Relaxed point defects in GeSn3O8 (Cmmm)

Each is one defect in a periodic cell, named by the atoms that it adds and removes. Nearby atoms may have rearranged, and its site needn't be the most stable one. Unless it was free, the lattice is the bulk crystal's, which may come from another functional.

O in place of one Ge atom (Ge7O65Sn24, charge -3, atomic moments summing to 0.9 μB), loosely relaxed in r2SCAN:
96
Lattice="6.5924 -6.6211 -6.2445 6.5924 6.6211 -6.2445 6.5924 -6.6211 6.2445" pbc="T T T"
O 13.244 -1.382 -10.817
Sn 13.154 -0.199 -9.295
O 11.114 -0.081 -9.34
Sn 13.185 -3.372 -7.763
Sn 9.863 -0.013 -7.776
O 16.498 -4.552 -7.715
O 9.855 -4.545 -7.722
O 9.948 -2.064 -7.725
O 9.918 2.039 -7.73
O 13.18 -1.323 -7.611
Ge 9.883 -3.303 -6.27
Ge 16.495 -3.339 -6.256
O 7.991 -3.074 -6.3
O 8.505 -0.007 -6.252
O 7.974 3.236 -6.271
Ge 9.869 3.302 -6.266
O 11.805 -3.351 -6.248
O 14.566 -3.346 -6.247
O 11.249 -0.011 -6.249
Ge 13.175 -0.013 -6.202
O 7.395 -5.228 -5.07
O 13.171 -7.889 -4.801
Sn 9.82 -6.65 -4.77
Sn 16.483 -6.649 -4.761
O 13.186 -5.386 -4.808
O 9.856 -4.554 -4.826
O 16.49 -4.558 -4.789
Sn 6.608 -3.195 -4.772
O 9.919 -2.066 -4.785
O 13.174 -1.255 -4.777
O 6.575 -1.184 -4.8
O 6.597 1.25 -4.8
O 9.894 2.044 -4.806
Sn 13.185 -3.315 -4.726
Sn 9.89 -0.007 -4.723
Sn 6.599 3.314 -4.729
O 6.135 -5.353 -4.466
O 11.895 -9.814 -3.176
O 14.481 -9.777 -3.184
O 11.129 -6.623 -3.166
Sn 13.16 -6.618 -3.163
O 15.187 -6.631 -3.15
O 11.89 -3.495 -3.171
O 14.475 -3.438 -3.162
O 7.857 -3.298 -3.157
O 5.321 -3.213 -3.155
O 11.139 0.035 -3.152
O 8.598 -6.617 -3.1
Sn 9.891 -3.344 -3.148
Sn 16.48 -3.324 -3.146
O 4.58 0.007 -3.134
Sn 6.6 0.014 -3.12
O 8.616 -0.021 -3.114
O 5.31 3.188 -3.103
O 7.88 3.165 -3.092
Sn 9.891 3.285 -3.135
O 13.113 -1.391 -1.695
Sn 13.198 -9.92 -1.578
Sn 6.575 -3.352 -1.55
Sn 13.176 -3.301 -1.551
O 9.881 -8.694 -1.468
O 13.142 -7.841 -1.486
Sn 9.882 -6.638 -1.538
O 6.571 -5.429 -1.465
O 13.181 -5.376 -1.486
O 9.859 -4.585 -1.478
O 3.323 -2.105 -1.495
O 9.878 -2.112 -1.502
O 6.58 -1.283 -1.498
Sn 3.294 -0.012 -1.526
Sn 9.937 -0.025 -1.501
O 6.58 1.216 -1.465
O 2.017 -0.124 -0.059
O 11.829 -9.902 -0.012
O 8.511 -6.641 -0.01
O 11.256 -6.613 -0.015
Ge 13.176 -6.587 -0.032
O 11.8 -3.391 -0.01
O 5.212 -3.334 -0.02
O 7.959 -3.33 -0.036
Ge 9.902 -3.324 -0.022
O 4.712 -0.016 -0.011
Ge 6.585 -0.038 -0.012
O 8.453 -0.03 -0.026
O 11.162 -0.026 0.009
O 9.891 -8.693 1.433
O 9.858 -4.58 1.442
O 9.888 -2.108 1.439
Sn 9.883 -6.632 1.51
O 6.6 -5.384 1.457
Sn 6.595 -3.328 1.5
O 3.284 -2.105 1.456
O 8.648 -6.659 3.089
Sn 9.892 -3.322 3.102
Sn 6.598 -6.618 3.21
O 6.646 -5.22 4.562

O in place of one Sn atom (Ge8O65Sn23, charge -2), loosely relaxed in r2SCAN:
96
Lattice="6.5924 -6.6211 -6.2445 6.5924 6.6211 -6.2445 6.5924 -6.6211 6.2445" pbc="T T T"
O 11.261 -0.219 -9.238
O 12.746 -0.666 -9.013
Sn 13.161 -3.382 -7.802
O 9.907 -4.553 -7.718
O 16.46 -4.549 -7.719
O 9.9 -2.067 -7.694
O 12.947 -1.225 -7.714
Sn 9.898 -0.001 -7.711
O 9.943 2.056 -7.722
O 7.981 -3.268 -6.261
O 11.817 -3.32 -6.26
O 14.542 -3.262 -6.284
O 7.999 3.214 -6.28
Ge 6.623 -6.602 -6.186
O 11.267 -6.617 -6.212
O 15.128 -6.624 -6.217
Ge 9.879 -3.309 -6.246
O 8.512 0.005 -6.224
O 11.251 0.036 -6.194
O 6.603 5.29 -5.019
O 6.538 -5.359 -4.886
O 13.224 -7.836 -4.764
O 13.234 -5.342 -4.801
O 16.513 -4.567 -4.785
O 9.89 -4.536 -4.798
O 9.919 -2.052 -4.786
O 6.574 -1.275 -4.817
O 13.167 -1.2 -4.808
O 6.583 1.24 -4.784
O 9.9 2.068 -4.765
Sn 6.599 3.359 -4.754
Sn 9.809 -6.618 -4.684
Sn 16.602 -6.637 -4.729
Sn 6.592 -3.41 -4.724
Sn 13.186 -3.269 -4.738
Sn 9.882 0.009 -4.7
Sn 9.875 -9.893 -3.129
O 11.906 -9.882 -3.121
O 14.467 -9.876 -3.121
O 8.613 -6.673 -3.123
O 11.213 -6.585 -3.134
Sn 13.225 -6.576 -3.129
O 15.313 -6.589 -3.135
Sn 3.312 -3.307 -3.129
Sn 9.879 -3.314 -3.131
O 11.915 -3.317 -3.136
O 14.469 -3.315 -3.143
O 5.32 -3.238 -3.124
O 7.868 -3.219 -3.131
Sn 6.584 -0.062 -3.149
O 4.569 -0.017 -3.137
O 8.602 -0.011 -3.118
O 11.155 0.015 -3.113
O 5.311 3.23 -3.146
Sn 3.3 3.312 -3.127
O 7.853 3.288 -3.124
Sn 9.821 -6.607 -1.58
Sn 13.185 -9.919 -1.52
O 9.886 -8.684 -1.461
O 13.233 -7.844 -1.479
O 13.233 -5.361 -1.471
O 9.846 -4.54 -1.466
Sn 6.603 -3.347 -1.523
Sn 13.193 -3.285 -1.527
O 3.285 -2.069 -1.47
O 9.913 -2.058 -1.473
O 13.202 -1.244 -1.514
Sn 3.322 -0.002 -1.516
Sn 9.872 0.004 -1.518
O 6.601 1.207 -1.475
O 6.594 -1.258 -1.45
O 6.593 -5.29 -1.307
O 11.257 0.007 -0.05
Ge 9.901 -9.922 -0.021
O 11.797 -9.871 -0.025
O 8.492 -6.66 0.001
O 11.238 -6.61 -0.043
Ge 13.166 -6.617 -0.004
Ge 6.587 -6.456 0.021
O 11.793 -3.406 -0.037
Ge 3.305 -3.31 -0.001
Ge 9.892 -3.31 -0.012
O 5.21 -3.24 0.022
O 7.987 -3.227 0.025
O 1.956 0.038 -0.041
Ge 6.6 -0.007 0.007
O 9.865 -8.693 1.448
O 3.277 -2.071 1.44
Sn 9.885 -6.625 1.497
O 6.605 -5.317 1.535
O 9.855 -4.56 1.456
Sn 6.593 -3.264 1.525
O 9.944 -2.068 1.461
Sn 6.601 -6.612 3.138
O 8.635 -6.623 3.113
O 6.603 -5.354 4.754

O in place of one Sn atom (Ge8O65Sn23, charge -4), loosely relaxed in r2SCAN:
96
Lattice="6.5924 -6.6211 -6.2445 6.5924 6.6211 -6.2445 6.5924 -6.6211 6.2445" pbc="T T T"
O 13.175 -1.27 -11.025
O 11.143 0.025 -9.397
O 9.974 -4.58 -7.758
O 16.379 -4.582 -7.757
Sn 13.176 -3.306 -7.813
O 9.988 -2.04 -7.767
O 13.169 -1.236 -7.765
Sn 9.902 0.006 -7.785
O 9.85 2.061 -7.703
O 8.109 -3.294 -6.285
Ge 9.882 -3.3 -6.278
O 11.834 -3.341 -6.277
O 14.532 -3.319 -6.276
O 8.525 0.019 -6.281
Ge 13.153 -0.037 -6.274
O 7.964 3.317 -6.262
Ge 9.885 3.311 -6.258
Ge 19.751 -6.608 -6.236
O 11.246 -0.007 -6.241
O 6.535 -5.407 -4.907
O 6.531 -1.176 -4.883
O 13.176 -7.873 -4.797
O 13.176 -5.387 -4.79
O 9.973 -4.562 -4.792
O 16.365 -4.57 -4.802
O 10.074 -2.049 -4.832
O 13.183 -1.249 -4.788
O 6.579 1.308 -4.798
O 9.881 2.058 -4.793
Sn 9.865 -6.604 -4.742
Sn 16.472 -6.607 -4.745
Sn 13.187 -3.318 -4.735
Sn 9.865 -0.021 -4.747
Sn 6.587 3.331 -4.73
O 7.898 -2.687 -3.405
Sn 6.585 -6.422 -3.201
Sn 3.353 -3.31 -3.157
Sn 9.844 -3.297 -3.168
Sn 6.567 -0.112 -3.208
O 8.599 -0.009 -3.155
O 5.292 3.301 -3.154
O 11.922 -9.928 -3.072
O 14.43 -9.934 -3.075
O 8.605 -6.68 -3.141
Sn 13.173 -6.651 -3.126
O 11.151 -6.638 -3.144
O 15.195 -6.642 -3.136
O 5.288 -3.312 -3.09
O 11.907 -3.303 -3.134
O 14.468 -3.317 -3.128
O 4.537 -0.018 -3.145
O 11.142 0.006 -3.136
O 7.873 3.3 -3.147
O 7.871 -4.163 -2.905
Sn 6.532 -3.314 -1.591
Sn 9.845 -0.005 -1.551
O 9.787 -8.663 -1.505
O 13.165 -7.851 -1.469
Sn 9.86 -6.612 -1.548
O 13.169 -5.372 -1.478
O 10.002 -4.553 -1.466
Sn 13.179 -3.312 -1.535
O 3.26 -2.057 -1.461
O 9.881 -2.07 -1.473
O 6.562 -1.245 -1.456
O 13.176 -1.247 -1.475
Sn 3.293 -0.002 -1.538
O 6.58 1.223 -1.524
O 6.449 -5.411 -1.396
Sn 13.176 -9.931 -1.261
Ge 9.892 -9.932 -0.028
O 11.662 -9.927 -0.027
O 8.48 -6.587 -0.024
O 11.208 -6.59 -0.036
Ge 13.164 -6.625 0.006
O 5.201 -3.298 0.022
O 7.939 -3.324 -0.03
Ge 9.871 -3.315 -0.026
O 11.8 -3.28 -0.012
O 11.203 -0.052 -0.047
O 1.935 -0.018 -0.03
O 4.667 -0.008 -0.007
Ge 6.575 0.007 -0.036
O 8.483 -0.018 -0.016
O 9.763 -8.674 1.444
O 9.86 -4.561 1.441
O 3.285 -2.058 1.449
O 9.851 -2.064 1.441
Sn 9.87 -6.639 1.496
O 6.57 -5.383 1.459
Sn 6.586 -3.32 1.551
Sn 6.572 -6.597 3.122
O 8.595 -6.601 3.106
Sn 3.313 -3.305 3.113
Sn 9.854 -3.312 3.109
O 6.572 -5.388 4.775

O in place of one Sn atom (Ge8O65Sn23, charge -1, atomic moments summing to 0.9 μB), loosely relaxed in r2SCAN:
96
Lattice="6.5924 -6.6211 -6.2445 6.5924 6.6211 -6.2445 6.5924 -6.6211 6.2445" pbc="T T T"
O 13.135 -1.33 -11.212
O 11.287 -0.212 -9.259
O 12.768 -0.496 -9.049
Sn 13.169 -3.402 -7.81
O 12.954 -1.201 -7.834
O 9.913 -4.555 -7.713
O 16.456 -4.552 -7.718
O 9.894 -2.064 -7.701
Sn 9.892 -0.003 -7.707
O 9.927 2.054 -7.715
O 7.98 -3.289 -6.255
O 11.828 -3.28 -6.277
O 14.538 -3.243 -6.295
O 7.985 3.26 -6.261
Ge 6.615 -6.57 -6.207
O 11.263 -6.621 -6.212
O 15.117 -6.625 -6.234
Ge 9.882 -3.305 -6.248
O 8.512 0 -6.221
O 11.263 0.019 -6.204
O 6.527 -5.387 -4.859
O 13.23 -7.832 -4.763
Sn 16.564 -6.631 -4.751
O 13.235 -5.338 -4.803
O 16.497 -4.567 -4.788
O 9.91 -4.535 -4.803
O 9.916 -2.055 -4.787
O 6.573 -1.29 -4.816
O 13.17 -1.194 -4.806
O 6.579 1.214 -4.782
O 9.895 2.064 -4.772
Sn 9.824 -6.614 -4.68
Sn 6.594 -3.417 -4.721
Sn 13.188 -3.266 -4.743
Sn 9.886 0.003 -4.701
Sn 6.6 3.288 -4.737
Sn 9.886 -9.901 -3.128
O 11.912 -9.889 -3.12
O 14.467 -9.884 -3.119
O 8.61 -6.65 -3.128
O 11.215 -6.585 -3.13
Sn 13.225 -6.572 -3.129
O 15.326 -6.594 -3.134
Sn 3.311 -3.308 -3.128
O 5.321 -3.266 -3.121
Sn 9.883 -3.318 -3.13
O 11.919 -3.297 -3.137
O 14.467 -3.297 -3.141
O 7.869 -3.239 -3.128
Sn 6.582 -0.086 -3.145
O 4.565 -0.021 -3.133
O 8.601 -0.014 -3.124
O 11.161 0.01 -3.113
O 5.311 3.25 -3.146
O 7.86 3.283 -3.13
Sn 9.824 -6.608 -1.58
Sn 13.187 -9.912 -1.519
O 9.895 -8.684 -1.465
O 13.236 -7.845 -1.482
O 13.24 -5.361 -1.465
O 9.871 -4.539 -1.459
Sn 6.603 -3.347 -1.52
Sn 13.193 -3.291 -1.531
O 3.288 -2.073 -1.465
O 9.91 -2.059 -1.47
O 13.197 -1.238 -1.468
Sn 3.315 -0.005 -1.511
Sn 9.869 0.001 -1.529
O 6.592 1.196 -1.48
O 6.589 -1.268 -1.446
O 6.595 -5.305 -1.311
Ge 9.903 -9.919 -0.023
O 11.802 -9.895 -0.019
O 8.486 -6.664 -0.001
O 11.239 -6.616 -0.042
Ge 13.164 -6.636 -0.006
Ge 6.59 -6.448 0.049
O 11.809 -3.369 -0.021
Ge 3.31 -3.307 0.004
O 5.214 -3.255 0.022
Ge 9.89 -3.308 -0.01
O 7.985 -3.244 0.024
O 1.94 0.017 -0.023
Ge 6.591 -0.01 0.005
O 11.255 0.006 -0.049
O 9.87 -8.696 1.447
O 3.281 -2.071 1.447
Sn 9.886 -6.629 1.498
O 6.604 -5.314 1.543
O 9.868 -4.561 1.454
Sn 6.595 -3.258 1.527
O 9.936 -2.063 1.463
Sn 6.6 -6.614 3.148
O 8.63 -6.627 3.118
Sn 9.887 -3.314 3.118
O 6.604 -5.349 4.757

O in place of one Sn atom (Ge8O65Sn23, charge -3, atomic moments summing to 0.9 μB), loosely relaxed in r2SCAN:
96
Lattice="6.5924 -6.6211 -6.2445 6.5924 6.6211 -6.2445 6.5924 -6.6211 6.2445" pbc="T T T"
O 13.161 -1.319 -11.044
O 11.13 0.004 -9.39
O 9.964 -4.587 -7.759
O 16.38 -4.586 -7.753
Sn 13.179 -3.338 -7.813
O 9.999 -2.048 -7.768
O 13.169 -1.251 -7.759
Sn 9.885 -0.004 -7.783
O 9.864 2.053 -7.7
O 11.84 -3.358 -6.278
O 8.119 -3.272 -6.258
Ge 9.892 -3.309 -6.295
O 14.548 -3.324 -6.289
O 8.528 -0.013 -6.263
O 11.267 0.024 -6.26
Ge 13.172 -0.025 -6.276
O 7.958 3.291 -6.252
Ge 6.573 -6.603 -6.222
Ge 9.86 3.302 -6.244
O 6.477 -1.197 -4.889
O 13.169 -7.88 -4.786
O 6.566 -5.447 -4.844
O 13.189 -5.391 -4.792
O 9.964 -4.568 -4.796
O 16.372 -4.575 -4.794
Sn 13.219 -3.319 -4.752
O 10.108 -2.059 -4.823
O 13.18 -1.251 -4.793
O 6.573 1.27 -4.799
O 9.863 2.052 -4.786
Sn 9.866 -6.619 -4.741
Sn 16.47 -6.614 -4.749
Sn 9.889 -0.015 -4.746
Sn 6.563 3.286 -4.741
O 7.881 -2.327 -3.497
Sn 6.565 -6.567 -3.201
Sn 3.354 -3.312 -3.155
Sn 9.949 -3.316 -3.191
Sn 6.564 -0.139 -3.19
O 8.599 0.038 -3.163
O 5.289 3.286 -3.153
O 7.86 3.3 -3.154
O 11.92 -9.944 -3.051
Sn 13.172 -6.651 -3.126
O 15.193 -6.653 -3.139
O 8.6 -6.602 -3.144
O 11.148 -6.623 -3.14
O 5.29 -3.254 -3.077
O 11.957 -3.334 -3.137
O 14.483 -3.311 -3.131
O 4.541 -0.025 -3.141
O 11.151 -0.006 -3.131
O 14.437 -9.935 -3.048
O 7.848 -3.667 -3.045
O 9.792 -8.668 -1.512
O 13.163 -7.854 -1.465
Sn 9.852 -6.63 -1.547
O 6.56 -5.402 -1.462
O 13.191 -5.375 -1.479
O 9.882 -4.557 -1.504
Sn 6.422 -3.343 -1.506
Sn 13.203 -3.31 -1.531
O 9.841 -2.082 -1.526
O 13.178 -1.252 -1.47
Sn 3.293 -0.013 -1.534
Sn 9.846 -0.001 -1.55
O 6.581 1.2 -1.518
O 3.26 -2.069 -1.442
O 6.558 -1.271 -1.437
Sn 13.184 -9.934 -1.244
Ge 9.903 -9.939 -0.026
O 11.667 -9.948 -0.02
O 8.484 -6.607 -0.019
O 11.211 -6.571 -0.046
Ge 13.168 -6.628 -0.006
O 7.907 -3.327 -0.021
Ge 9.839 -3.324 -0.04
O 11.774 -3.32 -0.045
O 11.21 -0.054 -0.046
O 1.935 -0.024 -0.023
O 4.668 -0.012 -0.002
Ge 6.577 -0.005 -0.026
O 8.486 -0.035 -0.019
O 5.173 -3.329 0.089
O 9.775 -8.68 1.441
O 9.845 -4.567 1.431
O 9.847 -2.075 1.425
Sn 9.879 -6.645 1.496
O 6.582 -5.386 1.46
O 3.268 -2.067 1.463
Sn 6.592 -3.322 1.599
Sn 6.584 -6.606 3.128
O 8.604 -6.613 3.107
Sn 3.309 -3.319 3.12
Sn 9.854 -3.319 3.102
O 6.586 -5.393 4.793

O in place of one Sn atom (Ge8O65Sn23, charge +1, atomic moments summing to 2.6 μB), loosely relaxed in r2SCAN:
96
Lattice="6.5924 -6.6211 -6.2445 6.5924 6.6211 -6.2445 6.5924 -6.6211 6.2445" pbc="T T T"
O 13.166 -1.264 -11.031
O 11.142 -0.002 -9.381
Sn 13.192 -3.262 -7.795
O 13.172 -1.214 -7.76
Sn 9.886 -0.007 -7.77
O 9.971 -4.588 -7.721
O 16.456 -4.575 -7.715
O 9.889 -2.086 -7.704
O 9.847 2.044 -7.691
O 8.117 -3.2 -6.368
Ge 10.018 -3.342 -6.265
O 14.558 -3.287 -6.272
O 11.261 0.001 -6.26
O 11.261 -6.614 -6.226
Ge 13.179 -6.619 -6.217
O 11.863 -3.307 -6.241
Ge 16.447 -3.342 -6.244
O 8.479 -0.047 -6.242
O 7.936 3.268 -6.241
Ge 9.865 3.294 -6.238
O 6.644 -5.358 -4.905
O 13.172 -7.889 -4.781
O 13.195 -5.378 -4.774
O 9.856 -4.553 -4.8
O 16.41 -4.581 -4.797
O 9.941 -2.066 -4.808
O 13.194 -1.247 -4.805
O 6.581 1.128 -4.8
O 9.858 2.042 -4.787
Sn 9.869 -6.643 -4.734
Sn 16.464 -6.643 -4.733
Sn 13.241 -3.311 -4.721
Sn 9.895 -0.005 -4.728
Sn 6.562 3.305 -4.734
O 6.738 -1.435 -4.545
O 6.938 -2.769 -4.303
Sn 6.568 -6.52 -3.189
Sn 9.935 -3.297 -3.168
O 7.801 -2.957 -3.154
O 11.9 -9.94 -3.102
O 14.424 -9.941 -3.073
Sn 13.177 -6.66 -3.149
O 15.195 -6.676 -3.116
O 8.599 -6.604 -3.144
O 11.154 -6.633 -3.129
O 5.296 -3.494 -3.053
Sn 3.324 -3.332 -3.137
O 11.939 -3.313 -3.144
O 14.482 -3.294 -3.115
O 4.592 -0.048 -3.139
O 8.615 0.008 -3.122
O 11.165 -0.014 -3.128
O 7.85 3.247 -3.149
O 5.299 3.254 -3.138
Sn 9.879 3.286 -3.13
Sn 6.603 0.065 -3.021
O 9.894 -8.7 -1.47
Sn 9.871 -6.635 -1.54
O 6.628 -5.356 -1.472
O 13.186 -5.354 -1.532
O 9.822 -4.555 -1.522
Sn 6.483 -3.298 -1.488
Sn 13.191 -3.279 -1.536
O 3.294 -2.087 -1.453
O 9.867 -2.086 -1.496
O 13.179 -1.238 -1.473
Sn 3.311 -0.028 -1.525
Sn 9.888 -0.009 -1.524
Sn 13.113 -9.97 -1.439
O 13.173 -7.886 -1.425
O 6.547 -1.23 -1.424
O 6.591 1.287 -1.411
Ge 13.186 -6.524 -0.118
O 11.292 -6.652 -0.007
Ge 6.6 -6.624 -0.03
O 8.525 -6.638 -0.015
O 11.792 -3.368 -0.028
O 7.932 -3.302 -0.028
Ge 9.85 -3.325 -0.024
O 1.928 -0.022 -0.022
O 8.5 -0.031 -0.008
O 11.243 -0.036 -0.008
Ge 13.176 -0.007 -0.009
O 11.747 -9.931 0.056
O 5.18 -3.328 0.057
O 6.6 -5.384 1.443
O 9.858 -4.582 1.431
O 9.871 -2.097 1.448
O 9.872 -8.699 1.454
Sn 9.889 -6.646 1.515
Sn 6.594 -3.33 1.546
O 3.258 -2.083 1.465
Sn 6.6 -6.619 3.101
O 8.627 -6.617 3.12
Sn 9.852 -3.35 3.107
O 6.587 -5.382 4.775

Ge in place of one O atom (Ge9O63Sn24, charge +2), loosely relaxed in r2SCAN:
96
Lattice="6.5924 -6.6211 -6.2445 6.5924 6.6211 -6.2445 6.5924 -6.6211 6.2445" pbc="T T T"
O 13.377 -1.362 -10.874
O 11.177 -0.082 -9.368
O 11.889 -3.346 -9.32
Sn 13.198 -3.317 -7.753
Sn 9.918 -0.024 -7.756
O 9.834 -4.596 -7.676
O 16.512 -4.574 -7.716
O 9.857 -2.094 -7.695
O 13.231 -1.255 -7.689
O 9.889 2.062 -7.684
O 15.12 -6.611 -6.247
O 17.765 -6.597 -6.248
O 7.915 -3.386 -6.246
Ge 9.874 -3.321 -6.247
O 11.805 -3.323 -6.247
O 14.577 -3.338 -6.247
Ge 16.476 -3.326 -6.247
Ge 6.61 0.027 -6.247
O 8.535 0.001 -6.247
O 11.292 -0.021 -6.247
O 7.94 3.609 -6.248
O 13.235 -7.855 -4.785
O 13.191 -5.377 -4.795
O 9.836 -4.598 -4.819
O 16.512 -4.573 -4.779
O 9.857 -2.095 -4.799
O 13.229 -1.255 -4.804
O 6.605 -1.186 -4.794
O 6.635 1.252 -4.805
O 9.889 2.063 -4.811
Sn 10.026 -6.631 -4.708
Sn 16.437 -6.637 -4.691
Sn 13.198 -3.317 -4.741
Sn 6.578 -3.178 -4.686
Sn 9.917 -0.025 -4.739
Sn 6.532 3.243 -4.669
O 6.41 -5.205 -4.563
O 11.901 -9.783 -3.169
O 8.655 -6.579 -3.153
O 11.887 -3.349 -3.174
O 4.615 0.015 -3.153
O 8.627 0.014 -3.162
O 14.467 -9.884 -3.131
Sn 6.618 -6.629 -3.071
O 11.208 -6.609 -3.093
Sn 13.219 -6.599 -3.139
O 15.22 -6.605 -3.088
O 14.461 -3.42 -3.14
O 7.873 -3.267 -3.12
Sn 9.877 -3.326 -3.13
Sn 16.478 -3.326 -3.133
O 5.309 -3.164 -3.08
O 11.177 -0.082 -3.126
Sn 6.625 0.024 -3.111
O 7.869 3.196 -3.108
Sn 9.886 3.295 -3.118
Sn 13.172 -9.8 -1.564
Sn 13.123 -3.379 -1.58
O 13.373 -1.363 -1.62
Sn 9.844 -0.016 -1.558
O 9.903 -8.692 -1.456
O 13.2 -7.807 -1.454
Sn 9.895 -6.622 -1.515
O 6.596 -5.365 -1.454
O 9.918 -4.555 -1.463
Sn 6.622 -3.298 -1.522
O 3.294 -2.077 -1.458
O 9.91 -2.068 -1.467
O 6.645 -1.234 -1.465
Sn 3.429 -0.01 -1.54
O 6.599 1.245 -1.454
O 13.229 -5.369 -1.445
Ge 12.832 -12.541 -0.002
O 11.833 -10.036 -0.004
Ge 6.618 -6.615 -0.003
O 8.526 -6.603 -0.001
O 11.281 -6.611 -0.002
Ge 3.411 -3.344 -0.004
O 5.261 -3.288 -0.002
O 7.988 -3.311 -0.002
Ge 9.894 -3.307 -0.002
O 11.827 -3.275 -0.002
Ge 1.185 -0.998 -0.004
O 4.75 -0.029 -0.003
Ge 6.656 -0.003 -0.002
O 9.905 -8.692 1.45
O 6.596 -5.365 1.448
Sn 9.896 -6.622 1.513
O 9.918 -4.555 1.459
Sn 6.622 -3.298 1.518
O 3.29 -2.075 1.452
O 9.909 -2.067 1.461
Sn 6.617 -6.627 3.067
O 8.654 -6.585 3.148
Sn 9.878 -3.325 3.124
O 6.413 -5.206 4.558

Ge in place of one O atom (Ge9O63Sn24, charge +4), loosely relaxed in r2SCAN:
96
Lattice="6.5924 -6.6211 -6.2445 6.5924 6.6211 -6.2445 6.5924 -6.6211 6.2445" pbc="T T T"
O 13.379 -1.197 -11.205
O 14.422 -3.243 -9.419
O 11.208 -0.056 -9.419
O 11.873 -3.259 -9.341
Sn 16.448 -3.299 -9.345
Sn 13.184 -3.288 -7.76
Sn 9.95 -0.035 -7.766
O 16.46 -4.561 -7.719
O 9.846 -4.546 -7.683
O 9.878 -2.07 -7.707
O 13.213 -1.225 -7.71
O 9.932 2.056 -7.729
Ge 13.235 -6.599 -6.246
O 15.089 -6.587 -6.246
Ge 19.417 -6.386 -6.239
O 7.942 -3.312 -6.245
Ge 9.869 -3.272 -6.247
O 11.796 -3.304 -6.248
O 14.552 -3.319 -6.246
Ge 16.454 -3.31 -6.247
Ge 6.625 -0.006 -6.248
O 8.564 0.041 -6.247
O 11.304 0.038 -6.246
O 7.939 3.409 -6.248
O 13.204 -7.849 -4.779
O 13.159 -5.363 -4.765
O 6.593 -5.349 -4.793
O 16.464 -4.563 -4.778
O 9.846 -4.548 -4.81
O 9.879 -2.07 -4.787
O 6.615 -1.221 -4.797
O 13.212 -1.228 -4.782
O 6.62 1.247 -4.805
O 9.929 2.059 -4.763
Sn 16.395 -6.619 -4.688
Sn 10.082 -6.525 -4.664
Sn 13.182 -3.291 -4.735
Sn 6.558 -3.244 -4.729
Sn 9.949 -0.034 -4.727
Sn 6.471 3.235 -4.692
O 8.665 -6.634 -3.18
O 7.846 -3.329 -3.159
O 11.87 -3.26 -3.155
Sn 16.448 -3.304 -3.151
O 4.625 -0.008 -3.183
O 8.633 0.029 -3.181
O 14.44 -9.956 -3.089
O 11.881 -9.863 -3.145
Sn 16.446 -9.909 -3.129
Sn 6.642 -6.596 -3.099
O 11.219 -6.637 -3.062
Sn 13.229 -6.621 -3.112
O 15.227 -6.587 -3.069
Sn 9.852 -3.287 -3.12
O 14.423 -3.263 -3.079
O 5.289 -3.239 -3.101
O 11.205 -0.051 -3.074
Sn 6.635 0.001 -3.137
Sn 13.061 -3.385 -1.561
Sn 9.8 0.004 -1.562
Sn 3.482 0.098 -1.583
Sn 13.154 -9.869 -1.52
O 9.871 -8.679 -1.458
O 13.213 -7.844 -1.452
Sn 9.89 -6.615 -1.504
O 6.608 -5.349 -1.472
O 9.909 -4.544 -1.473
Sn 6.636 -3.288 -1.544
O 9.845 -2.052 -1.465
O 6.613 -1.225 -1.469
O 6.576 1.261 -1.486
O 13.21 -5.374 -1.445
O 3.172 -2.042 -1.352
O 13.376 -1.215 -1.311
O 11.787 -9.985 -0.004
Ge 6.622 -6.598 0
O 8.517 -6.589 -0.002
O 11.279 -6.615 -0.002
Ge 3.511 -3.508 -0.002
O 5.289 -3.273 -0.002
O 7.965 -3.315 -0.001
Ge 9.844 -3.302 -0.002
O 11.781 -3.237 -0.002
Ge 1.737 -1.393 -0.012
O 4.721 -0.01 -0.004
O 11.111 -0.041 -0.004
O 3.172 -2.035 1.338
O 9.872 -8.68 1.454
Sn 9.891 -6.616 1.5
O 6.606 -5.352 1.471
O 9.91 -4.544 1.467
Sn 6.636 -3.291 1.542
O 9.844 -2.053 1.461
Sn 6.64 -6.603 3.099
O 8.665 -6.633 3.174
O 6.606 -5.359 4.8
